Relaxed point defects in PrTa3O9 (P21/m)

Each is one defect in a periodic cell, named by the atoms that it adds and removes. Nearby atoms may have rearranged, and its site needn't be the most stable one. Unless it was free, the lattice is the bulk crystal's, which may come from another functional.

One Pr vacancy (O72Pr7Ta24, charge -3), loosely relaxed in r2SCAN:
103
Lattice="6.131 -7.6936 6.2588 6.131 7.6936 6.2588 -6.9807 -7.6936 6.2392" pbc="T T T"
O 0.369 0.054 1.099
Ta 3.065 -3.83 3.138
Ta 3.008 0.024 3.12
O 2.917 1.925 3.144
Pr -0.543 -1.849 3.276
O 1.18 -3.579 3.618
O 1.231 -0.308 3.704
O -3.34 -3.961 5.122
O 3.203 -3.982 5.11
O 3.238 0.047 5.144
O 3.238 3.801 5.143
O -0.813 -3.504 5.159
O 0.976 -5.77 5.258
Ta 1.151 -3.839 5.805
O 1.257 -1.946 5.817
Ta 1.151 0.01 5.802
Ta -2.005 -7.694 6.683
Ta 4.567 -7.67 6.722
O -2.089 -5.77 6.74
O 4.549 -5.769 6.665
Ta 4.568 -3.867 6.72
Ta -2.004 -3.846 6.684
Ta 4.531 -0.002 6.676
Ta 4.531 3.851 6.676
O 4.476 1.924 6.779
O -1.888 -1.918 7.175
O 4.63 -1.901 7.163
O 4.629 5.749 7.163
O -0.042 -7.359 7.324
O -0.041 -4.182 7.324
O -0.062 0.281 7.344
O 6.518 0.287 7.335
O 6.518 3.561 7.334
O -4.079 -7.778 7.388
O 2.482 -7.751 7.372
O 6.5 -3.899 7.357
O 2.482 -3.788 7.371
O 2.473 -0.11 7.407
O -2.021 -7.508 8.824
O 4.494 -7.484 8.828
O 4.493 -4.053 8.827
O -2.021 -4.031 8.822
O 4.524 0.232 8.873
O 4.524 3.616 8.873
Pr 6.263 1.924 9.141
Pr -0.342 -5.77 9.17
O 2.174 -5.77 9.215
O 2.23 1.924 9.244
O 8.766 1.924 9.207
Ta 2.645 -11.53 9.392
Ta 2.681 -7.66 9.365
Ta 2.681 -3.881 9.364
Ta 9.139 -3.868 9.378
Ta 2.645 -0.012 9.392
Ta 9.196 -0.013 9.399
O -3.472 -9.628 9.529
O 3.036 -9.611 9.547
Pr 5.587 -1.996 9.535
O 3.036 -1.928 9.547
Pr -0.981 -9.615 9.568
Pr -0.981 -1.925 9.569
O 0.757 -11.314 9.884
O 0.759 -7.937 9.881
O 0.759 -3.603 9.881
O 7.311 -0.268 9.877
O 0.756 -0.226 9.883
O 7.362 -3.538 9.962
O -1.256 -11.248 11.377
O -1.227 -7.989 11.395
O 5.322 -8.05 11.433
O 2.793 -7.549 11.359
O 2.793 -3.991 11.358
O -1.227 -3.55 11.394
O 5.322 -3.492 11.432
O 5.318 -0.343 11.417
O 2.79 0.116 11.381
O 9.334 0.137 11.37
O 0.546 -13.463 11.618
O 0.584 -5.77 11.561
O 7.327 -5.77 11.782
O 0.832 -9.612 11.961
Ta 0.736 -7.7 12.046
Ta 0.735 -3.841 12.045
O 0.833 -1.927 11.963
Ta 0.683 -11.527 12.087
Ta 7.281 -3.859 12.061
O 7.388 -1.901 12.076
Ta 0.682 -0.015 12.088
Ta 7.282 -0.009 12.064
Ta 4.125 -7.689 12.926
Ta 4.125 -3.85 12.926
O 4.06 -5.77 12.997
O 4.241 -1.928 13.434
O 2.052 -11.454 13.646
O 2.063 -7.817 13.621
O 6.069 -4.126 13.603
O 2.062 -3.725 13.621
O 8.603 -3.737 13.665
O 4.085 -7.432 15.103
O 4.085 -4.107 15.103
Pr 5.842 -5.769 15.409
O 2.66 -9.605 15.788
O 4.876 -7.984 17.637

One Ta vacancy (O72Pr8Ta23, charge -5), loosely relaxed in r2SCAN:
103
Lattice="6.131 -7.6936 6.2588 6.131 7.6936 6.2588 -6.9807 -7.6936 6.2392" pbc="T T T"
O 0.351 0.462 1.046
O 2.634 1.912 3.04
O 1.266 -0.426 3.248
Ta 3.076 -0.014 3.155
Pr -0.582 -1.881 3.46
O 1.181 -3.577 3.61
O -3.344 -4.002 5.102
O 3.202 -3.917 5.124
O -0.794 -3.668 5.116
O 3.159 0.085 5.125
O 3.233 3.828 5.126
O 1.067 -5.748 5.327
O 1.128 -1.911 5.674
Ta 1.168 -3.819 5.815
Ta 1.008 0.031 5.935
Ta -1.997 -7.703 6.66
Ta 4.509 -7.701 6.681
O 4.398 -5.762 6.679
Ta 4.564 -3.857 6.703
Ta -1.997 -3.823 6.669
Ta 4.542 -0.001 6.682
O 4.382 1.94 6.714
Ta 4.557 3.864 6.697
O -2.018 -5.794 6.847
O -1.79 -2.1 7.222
O 4.794 -1.939 7.249
O -4.039 -7.745 7.346
O -0.01 -7.407 7.307
O 0.014 -4.158 7.337
O 6.505 -4.216 7.349
O 6.429 0.412 7.301
O 6.503 3.486 7.33
O 4.723 5.762 7.281
O 2.479 -7.859 7.371
O 2.51 -3.63 7.382
O 2.634 -0.306 7.417
O 0.189 0.177 7.539
O -2.011 -7.495 8.835
O 4.468 -7.437 8.812
O -2.047 -4.14 8.929
O 4.507 -4.144 8.869
O 4.524 0.269 8.917
O 4.505 3.587 8.876
Pr -0.312 -5.797 9.079
O 2.165 -5.746 9.107
O 2.217 1.914 9.142
Pr 6.261 1.919 9.218
O 8.753 1.952 9.244
Pr 6.237 -5.868 9.34
Ta 2.622 0.005 9.348
Ta 2.633 -11.526 9.386
Ta -3.91 -3.848 9.367
Ta 2.631 -3.84 9.375
Pr -1.008 -1.848 9.436
O -3.442 -9.632 9.534
Pr -0.971 -9.644 9.503
Ta 2.622 -7.653 9.483
O 3.037 -9.612 9.603
O 3.096 -1.944 9.607
Pr 5.6 -1.915 9.64
O 0.712 -7.972 9.814
O 0.759 -11.329 9.899
O 0.754 -3.555 9.878
O 7.31 -3.639 9.895
O 7.321 -0.204 9.919
O 0.776 -0.269 9.979
O 5.589 -7.658 11.153
O 2.62 -7.383 11.316
O 2.759 -4.077 11.345
O 2.823 0.153 11.346
O -1.242 -11.228 11.419
O -1.269 -8.065 11.397
O 5.331 -3.655 11.379
O -1.233 -3.453 11.425
O 5.338 -0.276 11.392
O 9.339 0.06 11.379
O 0.586 -13.466 11.53
O 0.461 -5.757 11.487
O 7.307 -5.726 11.721
O 7.333 -1.911 11.928
O 0.799 -9.633 11.983
Ta 0.733 -7.693 12.048
Ta 0.701 -3.846 12.041
Ta 0.711 -11.566 12.067
Ta 7.281 -3.803 12.102
O 0.884 -1.939 12.092
Ta 0.72 0.002 12.094
Ta 7.343 0.011 12.054
Ta 4.102 -3.963 12.922
O 4.3 -5.703 13.185
O 4.261 -1.906 13.414
O 2.045 -11.484 13.633
O 6.128 -3.906 13.649
O 2.057 -3.784 13.622
O 1.823 -7.816 13.676
O 8.64 -3.658 13.658
Pr 5.78 -5.792 15.238
O 4.083 -4.072 15.165
Ta 2.259 -7.678 15.488
O 4.084 -7.351 15.47
Ta 2.213 -3.84 15.615
O 2.605 -9.625 15.714
O 4.914 -8.162 17.757

One Ta vacancy (O72Pr8Ta23, charge -4, atomic moments summing to 0.9 μB), loosely relaxed in r2SCAN:
103
Lattice="6.131 -7.6936 6.2588 6.131 7.6936 6.2588 -6.9807 -7.6936 6.2392" pbc="T T T"
O 0.373 0.388 1.103
O 2.62 1.916 3
Pr -0.585 -1.942 3.403
O 1.179 -3.588 3.613
O 1.186 -0.28 3.568
O -3.348 -4.01 5.098
O 3.208 -3.943 5.117
O -0.795 -3.652 5.112
O 3.23 0.103 5.112
O 3.23 3.813 5.121
O 1.06 -5.762 5.32
O 1.167 -1.93 5.688
Ta 1.164 -3.843 5.813
Ta 1.19 0.005 5.864
Ta -1.989 -7.707 6.66
Ta 4.505 -7.7 6.703
O 4.437 -5.768 6.722
Ta 4.557 -3.851 6.695
Ta -2 -3.83 6.667
Ta 4.575 0.007 6.691
O 4.399 1.946 6.72
Ta 4.553 3.86 6.689
O -2.057 -5.81 6.857
O -1.791 -2.116 7.234
O 4.761 -1.929 7.233
O -0.023 -7.413 7.312
O 0.003 -4.193 7.324
O 6.509 -4.194 7.348
O 6.449 0.416 7.312
O 6.506 3.506 7.333
O 4.722 5.765 7.277
O 2.49 -7.851 7.386
O -4.079 -7.795 7.377
O 2.504 -3.652 7.374
O 2.599 -0.228 7.405
O 0.132 0.187 7.355
O -2.033 -7.478 8.884
O 4.491 -7.449 8.862
O -2.045 -4.153 8.933
O 4.505 -4.106 8.855
O 4.528 0.258 8.9
O 4.507 3.591 8.87
Pr -0.299 -5.8 9.096
O 2.188 -5.752 9.122
O 2.231 1.914 9.154
Pr 6.263 1.916 9.216
O 8.75 1.948 9.224
Pr 6.233 -5.779 9.281
Ta -3.911 -7.693 9.354
Ta 2.621 -3.851 9.37
Ta -3.901 -3.843 9.359
Pr -1.01 -1.859 9.445
Ta 2.639 -0.003 9.385
O -3.518 -9.616 9.522
Pr -0.979 -9.641 9.535
Ta 2.63 -7.673 9.499
O 3.059 -9.621 9.614
O 3.086 -1.934 9.59
Pr 5.606 -1.912 9.633
O 0.722 -7.977 9.815
O 0.753 -11.333 9.89
O 0.749 -3.57 9.86
O 7.318 -3.618 9.888
O 0.76 -0.246 9.89
O 7.327 -0.207 9.933
O 5.528 -7.695 11.269
O 2.637 -7.388 11.33
O 2.761 -4.056 11.338
O -1.242 -11.221 11.422
O -1.237 -8.056 11.411
O 5.33 -3.648 11.366
O -1.233 -3.453 11.422
O 5.319 -0.27 11.391
O 2.792 0.144 11.363
O 9.344 0.067 11.394
O 0.576 -13.476 11.548
O 0.481 -5.753 11.499
O 7.294 -5.727 11.664
O 7.324 -1.912 11.935
O 0.807 -9.635 11.973
Ta 0.701 -3.844 12.041
O 0.883 -1.931 12.027
Ta 0.719 -11.562 12.06
Ta 0.755 -7.694 12.057
Ta 7.284 -3.814 12.088
Ta 0.687 0.002 12.086
Ta 7.349 0.001 12.061
Ta 4.101 -3.944 12.911
O 4.262 -5.687 13.185
O 4.26 -1.899 13.44
O 2.048 -11.474 13.629
O 6.127 -3.924 13.628
O 2.053 -3.76 13.616
O 1.83 -7.845 13.686
O 8.64 -3.662 13.651
Pr 5.783 -5.814 15.166
O 4.083 -4.058 15.17
Ta 2.265 -7.684 15.497
O 4.089 -7.359 15.46
Ta 2.213 -3.856 15.606
Ta 8.753 -3.85 15.638
O 2.614 -9.627 15.73
O 4.915 -8.131 17.76

One interstitial O atom (O73Pr8Ta24, charge -1, atomic moments summing to 0.9 μB), relaxed in r2SCAN:
105
Lattice="6.131 -7.6936 6.2588 6.131 7.6936 6.2588 -6.9807 -7.6936 6.2392" pbc="T T T"
O 0.371 0.253 1.11
O 2.308 1.921 2.524
Ta -3.483 -3.846 3.121
Pr -0.515 -1.897 3.321
O 1.187 -3.603 3.617
O 1.251 -0.212 3.659
O -3.343 -3.981 5.109
O 3.211 -3.952 5.107
O -0.807 -3.554 5.119
O 3.201 0.023 5.166
O 3.201 3.819 5.166
O 1.025 -5.773 5.278
O 1.173 -1.927 5.736
Ta 1.154 -3.854 5.793
Ta 1.165 -0.013 5.814
Ta -2.003 -7.701 6.647
Ta -2.002 -3.844 6.647
Ta 4.544 -7.696 6.672
Ta 4.544 -3.849 6.672
Ta 4.559 -0.002 6.698
Ta 4.559 3.845 6.697
O -2.088 -5.772 6.765
O 4.488 -5.773 6.76
O 4.45 1.921 6.757
O -1.831 -1.903 7.104
O 4.7 -1.927 7.184
O 4.7 5.769 7.185
O -0.021 -7.355 7.299
O -0.021 -4.19 7.299
O -0.046 0.314 7.324
O 6.527 0.308 7.332
O 6.527 3.535 7.332
O -4.035 -7.84 7.378
O 2.486 -7.843 7.364
O 6.502 -4.105 7.369
O 2.486 -3.703 7.364
O 2.48 -0.144 7.403
O -1.985 -7.571 8.744
O -1.985 -3.974 8.744
O 4.495 -7.47 8.84
O 4.495 -4.075 8.84
O 4.533 0.228 8.853
O 4.533 3.614 8.853
Pr -0.348 -5.773 9.165
O 2.218 -5.772 9.191
Pr 6.163 -5.773 9.21
O 2.239 1.921 9.211
Pr 6.294 1.921 9.162
O 8.801 1.921 9.21
Ta -3.911 -11.482 9.343
Ta 2.616 -7.702 9.352
Ta -3.854 -7.481 9.401
Ta -3.854 -4.064 9.401
Ta 2.616 -3.842 9.352
Ta 2.648 -0.005 9.379
O -3.515 -9.574 9.499
Pr -0.988 -9.647 9.584
O 3.071 -9.617 9.555
Pr 5.616 -1.954 9.58
Pr -0.988 -1.899 9.583
O 3.071 -1.928 9.555
O 0.771 -11.314 9.884
O 0.746 -7.944 9.864
O 0.746 -3.601 9.863
O 7.382 -3.64 9.918
O 0.771 -0.231 9.884
O 7.317 -0.248 9.876
O -2.793 -5.773 10.133
O 2.783 -7.564 11.342
O 2.783 -3.981 11.342
O -1.234 -11.27 11.398
O -1.241 -8.002 11.399
O 5.33 -7.914 11.365
O 5.33 -3.631 11.365
O -1.24 -3.543 11.399
O 5.324 -0.298 11.378
O 2.788 0.13 11.368
O 9.342 0.1 11.366
O 0.587 -5.773 11.546
O 0.59 -13.466 11.596
O 7.237 -5.772 11.579
O 0.79 -9.623 11.97
Ta 0.732 -7.701 12.047
Ta 0.732 -3.844 12.047
O 0.791 -1.923 11.969
O 7.304 -1.925 11.994
Ta 0.743 -11.543 12.107
Ta 7.296 -3.839 12.073
Ta 0.743 -0.003 12.108
Ta 7.285 0.002 12.052
Ta 4.128 -7.684 12.907
Ta 4.128 -3.861 12.907
O 4.033 -5.772 13.008
O 4.3 -1.949 13.363
O 2.096 -11.4 13.637
O 2.069 -7.827 13.602
O 6.085 -4.165 13.583
O 2.069 -3.719 13.602
O 8.612 -3.708 13.662
O 4.097 -7.467 15.096
O 4.097 -4.078 15.096
Pr 5.827 -5.772 15.429
Ta 2.22 -7.757 15.601
O 2.615 -9.664 15.756
O 4.897 -7.97 17.657

One interstitial Pr atom (O72Pr9Ta24, charge +3), loosely relaxed in r2SCAN:
105
Lattice="6.131 -7.6936 6.2588 6.131 7.6936 6.2588 -6.9807 -7.6936 6.2392" pbc="T T T"
O 0.369 -0.177 1.079
O 2.925 1.908 3.071
Pr -0.479 -1.848 3.238
O 1.191 -3.598 3.596
O 1.238 -0.141 3.631
O 3.219 -4.063 5.092
O -3.323 -3.944 5.133
O -0.806 -3.526 5.135
O 0.989 -5.786 5.25
O 3.227 0.108 5.169
O 3.226 3.714 5.168
O 1.246 -1.929 5.696
Ta 1.123 -3.863 5.758
Ta 1.189 -0.028 5.834
Ta 4.557 -7.731 6.626
Ta 4.559 -3.839 6.625
Ta -1.992 -7.684 6.663
O 4.801 -5.785 6.726
Ta -1.991 -3.883 6.665
Ta 4.582 -0.01 6.678
Ta 4.58 3.826 6.678
O -2.074 -5.785 6.76
O 4.503 1.909 6.8
O 4.588 -1.933 7.118
O 4.587 5.749 7.119
O -1.873 -1.964 7.181
O 2.497 -7.825 7.322
O -0.015 -7.382 7.295
O -0.015 -4.191 7.294
O 2.496 -3.744 7.323
O 6.501 -3.703 7.338
O 6.555 0.286 7.328
O 6.554 3.534 7.328
O -4.103 -7.773 7.43
O 2.479 -0.097 7.421
O -0.042 0.16 7.375
Pr 6.887 -5.787 8.273
O -1.973 -7.527 8.823
O 4.54 -7.393 8.824
O 4.54 -4.175 8.824
O -1.974 -4.044 8.822
O 4.571 0.176 8.848
O 4.57 3.641 8.848
Pr -0.321 -5.784 9.124
Pr 6.252 1.909 9.134
O 2.349 -5.784 9.244
O 8.769 1.909 9.17
Ta 2.581 -7.785 9.255
Ta 2.579 -3.788 9.254
O 2.321 1.907 9.303
Ta -3.824 -7.749 9.43
Ta -3.829 -3.825 9.431
Ta 2.712 -0.009 9.376
Ta 9.184 0 9.395
Ta 2.712 3.819 9.38
Ta 9.184 3.815 9.395
O 3.099 -9.619 9.546
Pr 5.653 -2.027 9.501
O -3.434 -9.663 9.583
Pr -0.926 -9.67 9.569
O 3.103 -1.952 9.55
Pr -0.927 -1.902 9.568
O 0.775 -7.93 9.844
O 0.775 -3.638 9.845
O 0.804 -11.392 9.92
O 7.367 -3.739 9.88
O 7.32 -0.274 9.853
O 0.805 -0.182 9.917
Pr 4.665 -5.784 10.641
O -1.21 -11.314 11.34
O 2.87 -7.488 11.324
O 2.871 -4.082 11.327
O 9.352 0.186 11.349
O -1.203 -8.012 11.394
O 5.32 -7.987 11.431
O -1.204 -3.557 11.394
O 5.321 -3.582 11.432
O 5.324 -0.349 11.394
O 2.805 0.068 11.394
O 0.596 -5.785 11.498
O 7.014 -5.783 11.645
O 0.897 -9.573 11.882
O 0.902 -1.997 11.886
O 7.376 -1.947 11.942
Ta 0.779 -11.45 12.027
Ta 0.777 -0.123 12.025
Ta 7.254 -0.011 12.017
O 0.615 -13.48 12.064
Ta 0.75 -7.667 12.055
Ta 0.748 -3.902 12.054
Ta 7.318 -3.848 12.098
Ta 4.102 -7.795 13.02
O 4.196 -5.785 12.965
Ta 4.1 -3.774 13.02
O 4.253 -1.911 13.439
O 2.088 -7.839 13.606
O 6.089 -4.028 13.638
O 2.087 -3.73 13.609
O 2.034 -11.488 13.684
O 8.61 -3.78 13.679
O 4.089 -7.444 15.084
O 4.089 -4.127 15.083
Pr 5.854 -5.786 15.337
O 2.693 -9.602 15.838
O 4.922 -7.95 17.598

One interstitial Ta atom (O72Pr8Ta25, charge +5), loosely relaxed in r2SCAN:
105
Lattice="6.131 -7.6936 6.2588 6.131 7.6936 6.2588 -6.9807 -7.6936 6.2392" pbc="T T T"
O 0.394 0.289 1.105
O 2.689 1.941 2.874
Pr -0.478 -1.933 3.372
O 1.233 -3.614 3.649
O 1.233 -0.252 3.648
O 3.223 -3.988 5.137
O -0.753 -3.732 5.148
O 3.223 0.125 5.136
O 3.227 3.737 5.1
O -3.356 -3.848 5.162
O 1.082 -5.793 5.303
Ta 1.238 -3.87 5.796
O 1.122 -1.933 5.75
Ta 1.239 0.004 5.794
Ta -1.973 -7.775 6.674
Ta 4.584 -7.715 6.672
O -2.245 -5.851 6.69
Ta -1.813 -4.093 6.74
Ta 4.475 -3.884 6.744
Ta 4.475 0.018 6.744
Ta 4.584 3.849 6.671
O 4.434 -5.804 6.798
O 4.434 1.938 6.798
O -1.934 -1.932 6.85
O 4.728 -1.933 7.163
O 4.694 5.76 7.201
O -0.053 -7.335 7.305
O -4.055 -7.919 7.391
O 2.467 -7.903 7.383
O 0.031 -4.282 7.357
O 6.487 -4.238 7.407
O 2.49 -3.711 7.405
O 2.49 -0.157 7.404
O 0.032 0.419 7.356
O 6.485 0.373 7.408
O 6.525 3.54 7.365
O -2.009 -7.464 8.84
O -2.016 -4.072 8.779
O 4.504 -7.532 8.879
O 4.502 -4.104 8.874
O 4.501 0.238 8.874
O 4.504 3.665 8.88
O 8.822 1.886 9.135
Pr -0.309 -5.793 9.241
Pr 6.231 -5.825 9.249
Pr 6.23 1.959 9.25
Ta -3.883 -7.704 9.347
Ta 2.612 -7.634 9.262
O 2.262 -5.787 9.264
O 2.259 1.921 9.261
Ta 2.611 3.766 9.261
Ta 2.646 -3.817 9.423
Ta 9.187 -3.838 9.411
Ta 2.645 -0.051 9.423
Ta 9.187 -0.03 9.41
O 3.081 -1.933 9.55
O -3.457 -9.626 9.571
Pr -0.976 -9.627 9.628
Pr 5.603 -1.934 9.552
Pr -0.948 -1.934 9.671
O 0.774 -11.331 9.906
O 0.774 -7.922 9.905
O 0.768 -3.633 9.897
O 7.325 -3.62 9.868
O 0.766 -0.232 9.896
O 7.325 -0.245 9.868
O 3.059 -9.626 9.957
O -1.25 -11.328 11.431
O -1.251 -7.928 11.431
O 5.378 -7.829 11.408
O 2.773 -7.71 11.422
O 2.791 -3.914 11.393
O -1.216 -3.606 11.397
O 5.327 -3.538 11.399
O 5.328 -0.33 11.399
O 2.792 0.048 11.392
O 9.359 0.088 11.359
O 0.649 -13.512 11.587
O 7.211 -5.767 11.561
O 0.646 -5.742 11.588
O 0.703 -9.627 11.91
O 0.748 -1.933 11.946
Ta 2.612 -9.626 11.981
O 7.361 -1.933 11.971
Ta 0.555 -11.717 12.115
Ta 0.553 -7.536 12.115
Ta 0.754 -3.812 12.114
Ta 7.27 -3.847 12.05
Ta 0.754 -0.054 12.113
Ta 7.269 -0.018 12.051
O 3.887 -5.708 12.949
Ta 4.158 -3.784 12.933
Ta 4.319 -7.465 12.999
O 4.326 -1.933 13.49
O 2.051 -11.126 13.557
O 2.048 -8.128 13.559
O 6.078 -4.223 13.564
O 8.598 -3.656 13.641
O 2.075 -3.641 13.651
O 4.116 -7.49 15.037
O 4.122 -4.095 15.1
Pr 5.821 -5.766 15.499
Ta 2.248 -3.858 15.607
O 2.716 -9.627 15.8
O 4.916 -7.955 17.656

One interstitial Ta atom (O72Pr8Ta25, charge +4, atomic moments summing to 0.8 μB), loosely relaxed in r2SCAN:
105
Lattice="6.131 -7.6936 6.2588 6.131 7.6936 6.2588 -6.9807 -7.6936 6.2392" pbc="T T T"
O 0.393 0.287 1.099
O 2.669 1.942 2.871
Ta 3.067 3.85 3.163
Pr -0.479 -1.933 3.371
O 1.219 -3.626 3.65
O 1.22 -0.24 3.65
O 3.219 -3.998 5.13
O 3.219 0.133 5.13
O 3.222 3.727 5.111
O -3.376 -3.935 5.16
O -0.773 -3.68 5.154
O 1.059 -5.794 5.308
O 1.154 -1.933 5.744
Ta 1.22 -3.868 5.804
Ta 1.219 0.002 5.804
Ta -1.987 -7.762 6.669
Ta 4.584 -7.718 6.678
O -2.183 -5.849 6.741
Ta -1.856 -4.037 6.726
Ta 4.497 -3.883 6.724
Ta 4.496 0.017 6.723
Ta 4.584 3.852 6.678
O 4.445 -5.805 6.798
O 4.445 1.938 6.798
O -1.862 -1.933 7.004
O 4.723 -1.933 7.153
O 4.693 5.76 7.22
O -0.047 -7.37 7.317
O -4.061 -7.898 7.382
O 2.474 -7.907 7.397
O 0.023 -4.249 7.354
O 6.506 -4.221 7.382
O 2.497 -3.714 7.399
O 2.497 -0.153 7.399
O 0.023 0.384 7.353
O 6.506 0.356 7.382
O 6.524 3.54 7.357
O -2.02 -7.473 8.85
O -2.026 -4.098 8.813
O 4.51 -7.526 8.884
O 4.508 -4.099 8.865
O 4.508 0.232 8.865
O 4.51 3.659 8.884
O 8.8 1.886 9.13
Pr -0.315 -5.795 9.202
O 2.257 -5.787 9.248
Pr 6.239 -5.808 9.227
O 2.257 1.92 9.248
Pr 6.24 1.941 9.227
Ta -3.893 -7.7 9.346
Ta 2.622 -7.629 9.29
Ta 2.622 3.763 9.289
Ta 2.647 -3.817 9.408
Ta 2.646 -0.049 9.408
Ta 9.198 -0.023 9.422
O -3.486 -9.627 9.56
Pr -0.985 -9.627 9.615
Pr -0.951 -1.933 9.616
O 3.086 -1.933 9.558
Pr 5.608 -1.934 9.554
O 0.773 -11.314 9.897
O 0.773 -7.94 9.897
O 0.768 -3.628 9.886
O 7.327 -3.618 9.871
O 0.768 -0.238 9.886
O 7.326 -0.247 9.871
O 3.082 -9.626 10.007
O -1.25 -11.329 11.413
O -1.25 -7.926 11.413
O 5.358 -7.88 11.413
O 2.755 -7.624 11.419
O 2.788 -3.943 11.382
O -1.224 -3.566 11.401
O 5.325 -3.543 11.397
O 5.325 -0.324 11.398
O 2.788 0.076 11.382
O 9.353 0.101 11.37
O 0.603 -13.513 11.562
O 7.189 -5.766 11.567
O 0.603 -5.74 11.562
O 0.688 -9.627 11.941
O 0.777 -1.933 11.949
Ta 2.65 -9.626 12.027
O 7.361 -1.933 11.969
Ta 0.591 -11.693 12.08
Ta 0.591 -7.561 12.08
Ta 0.747 -3.817 12.095
Ta 7.266 -3.847 12.061
Ta 0.747 -0.049 12.095
Ta 7.266 -0.02 12.061
Ta 4.145 -3.797 12.928
Ta 4.275 -7.522 12.985
O 3.947 -5.71 12.999
O 4.308 -1.933 13.482
O 2.084 -11.134 13.564
O 2.083 -8.12 13.563
O 6.084 -4.188 13.576
O 2.07 -3.662 13.641
O 8.605 -3.652 13.655
O 4.104 -7.461 15.072
O 4.111 -4.086 15.109
Pr 5.816 -5.764 15.46
Ta 2.237 -3.86 15.605
O 2.703 -9.626 15.813
O 4.907 -7.994 17.66

O in place of one Pr atom (O73Pr7Ta24, charge +1), loosely relaxed in r2SCAN:
104
Lattice="6.131 -7.6936 6.2588 6.131 7.6936 6.2588 -6.9807 -7.6936 6.2392" pbc="T T T"
O 0.221 0.218 0.677
Ta 3.047 -3.826 3.111
Ta 3.015 0.025 3.16
O 2.976 1.927 3.164
Pr -0.558 -1.898 3.346
O 1.169 -3.608 3.612
O 1.176 -0.25 3.577
O -3.317 -3.948 5.079
O 3.165 -3.891 5.141
O -0.823 -3.559 5.149
O 3.202 0.019 5.126
O 3.198 3.808 5.132
O 1.012 -5.764 5.307
O 1.18 -1.926 5.702
Ta 1.099 0.02 5.747
Ta 1.11 -3.83 5.815
Ta 4.546 3.845 6.645
Ta -1.955 -7.692 6.734
O -2.133 -5.772 6.734
O 4.314 -5.769 6.725
Ta -2.006 -3.866 6.687
Ta 4.373 -3.87 6.726
Ta 4.544 -0.003 6.663
O 4.448 1.921 6.73
Ta 4.205 -7.674 6.873
O 4.668 5.789 7.119
O -1.897 -1.915 7.172
O 4.746 -1.926 7.176
O -0.069 -7.332 7.348
O -0.074 -4.153 7.347
O 2.473 -0.179 7.347
O 6.504 3.554 7.323
O -4.063 -7.761 7.368
O 6.549 -4.58 7.376
O 2.401 -3.697 7.41
O -0.05 0.239 7.36
O 6.509 0.323 7.361
O 2.34 -7.842 7.472
O 6.784 -5.655 7.992
O -2.016 -7.528 8.834
O 4.439 -7.496 8.83
O -2.031 -4.03 8.799
O 4.48 -4.023 8.767
O 4.525 3.619 8.842
O 4.518 0.248 8.852
Pr -0.359 -5.769 9.21
O 2.19 -5.781 9.231
Ta 2.655 -0.025 9.244
O 2.224 1.92 9.191
Pr 6.276 1.936 9.182
O 8.815 1.921 9.273
Ta 2.66 3.853 9.283
Ta 2.68 -3.89 9.417
Ta 9.152 -3.86 9.416
Ta 9.196 -0.027 9.405
O -3.49 -9.621 9.528
Ta 2.632 -7.678 9.523
Pr -0.958 -1.993 9.502
Pr -1.016 -9.626 9.631
O 3.044 -9.618 9.58
O 3.03 -1.921 9.552
Pr 5.56 -1.944 9.612
O 0.776 -11.289 9.919
O 0.747 -7.957 9.94
O 0.772 -3.609 9.91
O 7.324 -3.555 9.861
O 0.781 -0.241 9.918
O 7.31 -0.242 9.886
O 2.898 0.094 11.321
O -1.236 -7.962 11.404
O 5.282 -7.985 11.418
O 2.771 -7.537 11.445
O 2.788 -3.994 11.391
O -1.241 -3.577 11.362
O 5.298 -3.541 11.415
O 5.334 -0.306 11.427
O 9.279 0.051 11.437
O 0.715 -13.475 11.58
O -1.159 -11.385 11.623
O 0.585 -5.768 11.592
O 7.305 -5.772 11.762
Ta 1.054 -0.003 11.941
Ta 0.891 -11.537 11.973
Ta 7.241 -3.855 12.025
O 0.733 -1.893 11.995
O 7.336 -1.913 12.014
O 0.757 -9.622 12.076
Ta 0.713 -7.684 12.113
Ta 0.727 -3.841 12.058
Ta 7.228 -0.011 12.066
Ta 4.157 -7.69 12.976
Ta 4.139 -3.849 12.95
O 4.063 -5.776 13.133
O 4.248 -1.938 13.435
O 2.018 -11.464 13.629
O 6.077 -4.112 13.604
O 2.062 -3.72 13.638
O 8.6 -3.688 13.63
O 2.082 -7.812 13.686
O 4.103 -4.071 15.182
O 4.139 -7.475 15.284
Pr 5.834 -5.751 15.393
O 2.687 -9.616 15.817
O 5.012 -7.642 18.063
